Relaxed structures from a DFT study of these cases:
- perovskite CaTiO3 with 5 Sn for Ti in 8 formula units; one quasi-random cell, stress-free
- perovskite CaSnO3; stress-free

They can include metastable forms, forms that only their symmetry keeps from distorting, and reference structures, such as a clean host or a free molecule. Many lattices were held, and may come from another functional. Learned potentials proposed many of the starting structures, and made any amorphous part.

A crystal, started in the perovskite structure (8 Ca, 24 O, 5 Sn and 3 Ti atoms), relaxed in PBEsol with the lattice free:
40
Lattice="7.8018 0.005 0.1143 0.005 7.782 0.0053 0.1143 0.0053 7.816" pbc="T T T"
O 2.333 1.621 0.102
O 5.454 2.443 0.106
O 5.463 5.381 0.116
O 2.3 6.159 0.095
Ca 0.339 7.726 0.172
Ca 3.986 7.776 0.353
O 6.125 0.016 1.434
O 0.11 2.367 1.61
O 0.103 5.501 1.635
O 2.387 3.948 1.804
Ti 2.021 5.782 1.901
Ti 1.97 1.869 2.015
Sn 5.893 1.965 2.047
Sn 5.881 5.859 2.063
O 1.577 0.041 2.208
O 3.869 1.598 2.389
O 3.865 6.24 2.4
O 5.65 3.914 2.664
Ca 7.805 3.913 3.728
Ca 3.646 3.926 3.803
O 1.646 2.294 3.904
O 6.323 1.48 3.991
O 1.675 5.521 3.991
O 6.301 6.327 4.008
Ca 4.159 0.009 4.133
Ca 0.296 7.758 4.14
O 3.992 2.401 5.506
O 2.294 7.728 5.493
O 3.932 5.455 5.581
O 6.563 3.903 5.684
Ti 2.026 5.815 5.807
Sn 2.04 1.952 5.912
Sn 5.948 1.96 5.959
Sn 5.944 5.845 5.966
O 5.334 0.012 6.23
O 0.092 1.485 6.295
O 0.156 6.205 6.265
O 1.795 3.953 6.358
Ca 3.783 3.927 7.662
Ca 7.726 3.945 7.797

A crystal, started in the perovskite structure (8 Ca, 24 O, 5 Sn and 3 Ti atoms), relaxed in r2SCAN+rVV10 with the lattice free:
40
Lattice="7.7979 0.0045 0.107 0.0045 7.7764 0.004 0.107 0.004 7.8077" pbc="T T T"
O 2.332 1.633 0.095
O 5.457 2.421 0.1
O 5.47 5.39 0.108
O 2.297 6.147 0.087
Ca 0.324 7.73 0.17
Ca 3.986 7.772 0.335
O 6.116 0.014 1.454
O 0.102 2.344 1.608
O 0.097 5.502 1.633
O 2.374 3.939 1.801
Ti 2.015 5.785 1.904
Ti 1.969 1.878 2.009
Sn 5.887 1.96 2.04
Sn 5.878 5.851 2.052
O 1.586 0.036 2.201
O 3.87 1.606 2.383
O 3.868 6.219 2.386
O 5.649 3.908 2.629
Ca 7.794 3.911 3.73
Ca 3.654 3.92 3.799
O 1.641 2.281 3.902
O 6.31 1.492 3.982
O 1.671 5.529 3.982
O 6.287 6.303 3.996
Ca 4.147 0.005 4.122
Ca 0.285 7.752 4.129
O 3.984 2.381 5.505
O 2.289 7.728 5.501
O 3.929 5.458 5.572
O 6.524 3.9 5.671
Ti 2.021 5.814 5.809
Sn 2.034 1.951 5.903
Sn 5.939 1.957 5.947
Sn 5.936 5.84 5.952
O 5.355 0.01 6.218
O 0.087 1.509 6.285
O 1.788 3.946 6.33
O 0.144 6.199 6.25
Ca 3.783 3.919 7.656
Ca 7.719 3.932 7.783

A crystal, started in the perovskite structure (8 Ca, 24 O, 5 Sn and 3 Ti atoms), relaxed in LDA with the lattice free:
40
Lattice="7.7316 0.0054 0.1224 0.0054 7.6938 0.0035 0.1226 0.0035 7.7319" pbc="T T T"
O 2.32 1.598 0.101
O 5.399 2.425 0.113
O 5.407 5.312 0.12
O 2.284 6.089 0.082
Ca 0.348 7.644 0.178
Ca 3.95 7.685 0.368
O 6.076 0.013 1.413
O 0.111 2.337 1.584
O 0.105 5.424 1.606
O 2.369 3.886 1.786
Ti 1.996 5.736 1.904
Ti 1.96 1.873 1.99
Sn 5.841 1.94 2.033
Sn 5.833 5.789 2.045
O 1.565 0.023 2.183
O 3.836 1.565 2.373
O 3.834 6.166 2.379
O 5.599 3.867 2.656
Ca 7.739 3.873 3.688
Ca 3.605 3.888 3.763
O 1.626 2.269 3.863
O 1.662 5.458 3.937
O 6.277 1.45 3.955
O 6.26 6.261 3.968
Ca 4.135 0.005 4.098
Ca 0.311 7.669 4.1
O 3.964 2.382 5.444
O 2.285 7.641 5.426
O 3.905 5.391 5.514
O 6.524 3.859 5.626
Sn 2.03 1.93 5.849
Ti 2.019 5.755 5.767
Sn 5.901 1.937 5.902
Sn 5.899 5.78 5.907
O 5.278 0.011 6.174
O 0.162 6.143 6.201
O 1.783 3.908 6.294
O 7.83 1.47 6.357
Ca 3.75 3.885 7.581
Ca 7.657 3.895 7.715
